Relaxed structures from a DFT study of a free-standing (111) film of 3 cation layers cut from monoclinic (P21/c) Hf0.5Zr0.5O2; Hf and Zr in alternate planes, with 4 × (O replaced by 2 F) on each face per 49 Å² cell

They can include metastable forms, forms that only their symmetry keeps from distorting, and reference structures, such as a clean host or a free molecule. Many lattices were held, and may come from another functional. Learned potentials proposed many of the starting structures, and made any amorphous part.

A film (16 F, 6 Hf, 16 O and 6 Zr atoms), relaxed in r2SCAN+rVV10:
44
Lattice="7.2949 0 0 -3.1298 6.7151 0 0 0 23.8" pbc="T T F"
F 4.988 0.746 7.007
F 1.444 1.82 7.131
F 4.003 4.409 7.406
F -0.927 5.855 7.833
F -0.978 2.748 8.345
F 1.665 5.237 8.34
F 7.122 0.236 8.617
Zr 1.753 1.025 8.823
O 3.561 2.07 8.799
Zr 5.09 0.744 8.891
Hf 3.318 4.037 9.128
Hf -0.25 4.44 9.181
O 1.345 3.108 9.589
O 5.159 4.454 9.926
O 0.152 6.516 9.939
F 2.838 5.787 10.411
O 5.661 1.666 10.732
O 1.118 0.891 10.94
O 3.312 3.285 11.246
O -0.09 4.307 11.321
Zr 1.416 2.817 11.74
Zr 5.253 3.393 11.832
Hf -0.414 6.422 11.992
Hf 6.556 0.285 12.082
O -2.364 5.539 12.496
O 1.531 6.533 12.555
O -0.454 2.197 12.898
O 2.351 1.432 13.079
F 2.045 4.014 13.434
O 4.677 3.303 13.897
O -0.319 5.353 13.87
O 6.638 0.016 14.221
Zr -2.191 5.402 14.661
Zr 1.517 5.803 14.72
Hf 2.886 2.38 14.906
O 4.419 1.059 15.024
Hf 6.218 2.081 14.981
F 0.855 2.834 15.175
F 1.722 0.401 15.448
F 3.175 4.575 15.502
F -1.482 3.912 15.978
F 0.79 5.411 16.423
F 6.559 1.232 16.647
F 2.995 2.381 16.793

A film (16 F, 6 Hf, 16 O and 6 Zr atoms), relaxed in r2SCAN+rVV10:
44
Lattice="7.2949 0 0 -3.1298 6.7151 0 0 0 23.6" pbc="T T F"
F 1.788 2.002 7.001
F 4.292 0.738 7.125
F 3.975 4.307 7.329
F -1 5.801 7.649
F -0.084 0.371 8.091
F 1.626 5.205 8.074
F -0.976 2.717 8.168
Zr 1.836 0.975 8.589
Zr 5.269 0.741 8.798
F 3.651 2.175 8.898
Hf -0.213 4.439 8.996
Hf 3.273 4.249 9.096
O 1.393 3.115 9.404
O 0.185 6.557 9.711
O -2.082 4.48 9.757
O 2.929 5.991 10.072
O 5.636 1.748 10.557
O 1.147 0.907 10.676
O 3.315 3.403 11.107
O -0.044 4.338 11.125
Zr 1.424 2.821 11.549
Zr 5.28 3.461 11.672
Hf 6.543 0.271 11.827
Hf -0.4 6.443 11.787
O -2.336 5.579 12.299
O 1.533 6.541 12.355
O -0.432 2.216 12.687
O 2.371 1.452 12.859
F 2.033 4.016 13.266
O 4.686 3.334 13.707
O -0.314 5.374 13.669
O 6.641 0.018 14.014
Zr -2.182 5.43 14.474
Zr 1.531 5.82 14.517
Hf 2.891 2.4 14.716
O 4.424 1.081 14.807
Hf 6.23 2.088 14.767
F 0.861 2.839 15.001
F 1.74 0.441 15.235
F 3.184 4.593 15.319
F -1.467 3.925 15.775
F 0.791 5.443 16.218
F 6.562 1.221 16.429
F 3.025 2.397 16.599

A film (16 F, 6 Hf, 16 O and 6 Zr atoms), relaxed in r2SCAN+rVV10:
44
Lattice="7.2949 0 0 -3.1298 6.7151 0 0 0 23.6" pbc="T T F"
F 5.001 0.754 6.979
F 1.4 1.819 7.128
F 3.981 4.411 7.386
F -0.949 5.866 7.827
F -0.994 2.746 8.341
F 1.65 5.253 8.322
F 7.102 0.228 8.62
Zr 1.725 1.046 8.828
O 3.545 2.073 8.763
Zr 5.07 0.75 8.862
Hf 3.302 4.04 9.111
Hf -0.264 4.444 9.16
O 1.337 3.13 9.58
O 5.143 4.459 9.914
O 0.131 6.526 9.918
F 2.811 5.773 10.41
O 5.65 1.668 10.716
O 1.091 0.892 10.942
O 3.321 3.244 11.217
O -0.12 4.312 11.3
Zr 1.423 2.865 11.782
Zr 5.237 3.391 11.812
Hf -0.462 6.402 11.947
Hf 6.539 0.302 12.052
O -2.43 5.521 12.487
O 1.493 6.54 12.523
O -0.469 2.211 12.908
O 2.322 1.372 13.077
O 1.967 3.903 13.497
O -0.384 5.344 13.826
O 4.647 3.233 13.911
O 6.571 0.046 14.196
Zr 1.551 5.608 14.529
Zr -2.228 5.431 14.646
Hf 2.753 2.434 14.789
F 4.322 1.002 14.86
Hf 6.182 2.131 14.962
F 1.665 0.419 15.444
F 0.771 2.771 15.383
F 3.224 4.623 15.541
F -1.462 3.959 15.946
F 0.819 5.495 16.279
F 6.225 1.173 16.596
F 3.277 2.365 16.621

A film (16 F, 6 Hf, 16 O and 6 Zr atoms), relaxed in r2SCAN+rVV10:
44
Lattice="7.2949 0 0 -3.1298 6.7151 0 0 0 23.6" pbc="T T F"
F 5.018 0.74 6.983
F 1.424 1.813 7.131
F 4.003 4.398 7.387
F -0.927 5.854 7.828
F -0.973 2.733 8.343
F 1.672 5.24 8.323
F 7.124 0.219 8.618
Zr 1.748 1.034 8.829
O 3.568 2.061 8.768
Zr 5.092 0.737 8.866
Hf 3.324 4.028 9.112
Hf -0.242 4.431 9.161
O 1.359 3.117 9.582
O 5.166 4.448 9.915
O 0.154 6.512 9.919
F 2.836 5.764 10.408
O 5.671 1.657 10.72
O 1.113 0.88 10.943
O 3.343 3.237 11.219
O -0.098 4.298 11.301
Zr 1.446 2.852 11.783
Zr 5.26 3.38 11.814
Hf -0.438 6.388 11.948
Hf 6.562 0.291 12.054
O -2.406 5.51 12.488
O 1.518 6.521 12.522
O -0.446 2.199 12.911
O 2.349 1.36 13.075
O 1.988 3.888 13.5
O -0.362 5.332 13.827
O 4.67 3.224 13.913
O 6.595 0.034 14.198
Zr 1.575 5.595 14.53
Zr -2.205 5.419 14.647
Hf 2.775 2.42 14.791
F 4.347 0.988 14.852
Hf 6.204 2.121 14.964
F 1.692 0.41 15.443
F 0.795 2.757 15.389
F 3.246 4.612 15.542
F -1.436 3.95 15.948
F 0.841 5.486 16.279
F 6.246 1.161 16.598
F 3.323 2.355 16.617

A film (16 F, 6 Hf, 16 O and 6 Zr atoms), relaxed in r2SCAN+rVV10:
44
Lattice="7.2949 0 0 -3.1298 6.7151 0 0 0 23.8" pbc="T T F"
F 4.995 0.761 6.989
F 1.403 1.83 7.117
F 3.993 4.419 7.402
F -0.925 5.873 7.83
F 1.65 5.253 8.34
F -0.993 2.749 8.359
F 7.106 0.233 8.613
Zr 1.73 1.042 8.808
O 3.543 2.076 8.774
Zr 5.078 0.756 8.875
Hf 3.306 4.044 9.125
Hf -0.262 4.451 9.182
O 1.33 3.114 9.579
O 5.149 4.474 9.915
O 0.135 6.537 9.944
F 2.816 5.783 10.413
O 5.629 1.646 10.73
O 1.101 0.883 10.925
O 3.31 3.293 11.224
O -0.102 4.322 11.318
Zr 1.41 2.811 11.739
Zr 5.251 3.39 11.816
Hf -0.433 6.453 11.956
Hf 6.534 0.274 12.081
O -2.327 5.552 12.536
O 1.493 6.5 12.592
O -0.443 2.189 12.862
O 2.385 1.443 13.064
F 1.949 4.025 13.367
O 4.724 3.27 13.848
F -0.292 5.203 13.868
O 6.616 0.055 14.188
Zr -2.396 5.295 14.734
Zr 1.606 5.786 14.781
Hf 2.918 2.444 14.937
Hf 6.238 2.045 14.977
O 4.43 1.069 15.061
F 0.872 2.772 15.146
F 1.714 0.211 15.36
O 3.16 4.558 15.421
F -1.463 3.841 15.979
F 0.677 5.393 16.375
F 6.606 1.139 16.615
F 2.892 2.263 16.811

A film (16 F, 6 Hf, 16 O and 6 Zr atoms), relaxed in r2SCAN+rVV10:
44
Lattice="7.2949 0 0 -3.1298 6.7151 0 0 0 23.5" pbc="T T F"
F 4.628 0.762 7.019
F 1.752 1.933 7.028
F 3.952 4.349 7.356
F -0.981 5.834 7.69
F 1.596 5.211 8.119
F -0.112 0.326 8.197
F -0.946 2.739 8.174
Zr 1.76 1.002 8.674
Zr 5.212 0.688 8.831
F 3.646 2.151 8.796
Hf -0.232 4.425 9.007
Hf 3.268 4.226 9.125
O 1.394 3.11 9.444
O 0.157 6.598 9.739
O 5.2 4.484 9.79
O 2.878 5.935 10.146
O 5.673 1.751 10.561
O 1.109 0.894 10.755
O 3.35 3.284 11.097
O -0.061 4.347 11.142
Zr 1.434 2.867 11.645
Zr 5.279 3.44 11.694
Hf 6.529 0.279 11.841
Hf -0.45 6.421 11.795
O -2.403 5.542 12.339
O 1.487 6.581 12.378
O -0.444 2.231 12.744
O 2.327 1.386 12.924
O 1.984 3.922 13.345
O -0.372 5.357 13.668
O 4.664 3.246 13.764
O 6.579 0.049 14.035
Zr 1.566 5.628 14.376
Zr -2.215 5.453 14.503
Hf 2.773 2.456 14.643
F 4.334 1.021 14.721
Hf 6.207 2.133 14.793
F 0.788 2.787 15.225
F 1.682 0.437 15.295
F 3.238 4.632 15.39
F -1.445 3.968 15.788
F 0.835 5.51 16.126
F 6.258 1.186 16.436
F 3.267 2.381 16.481
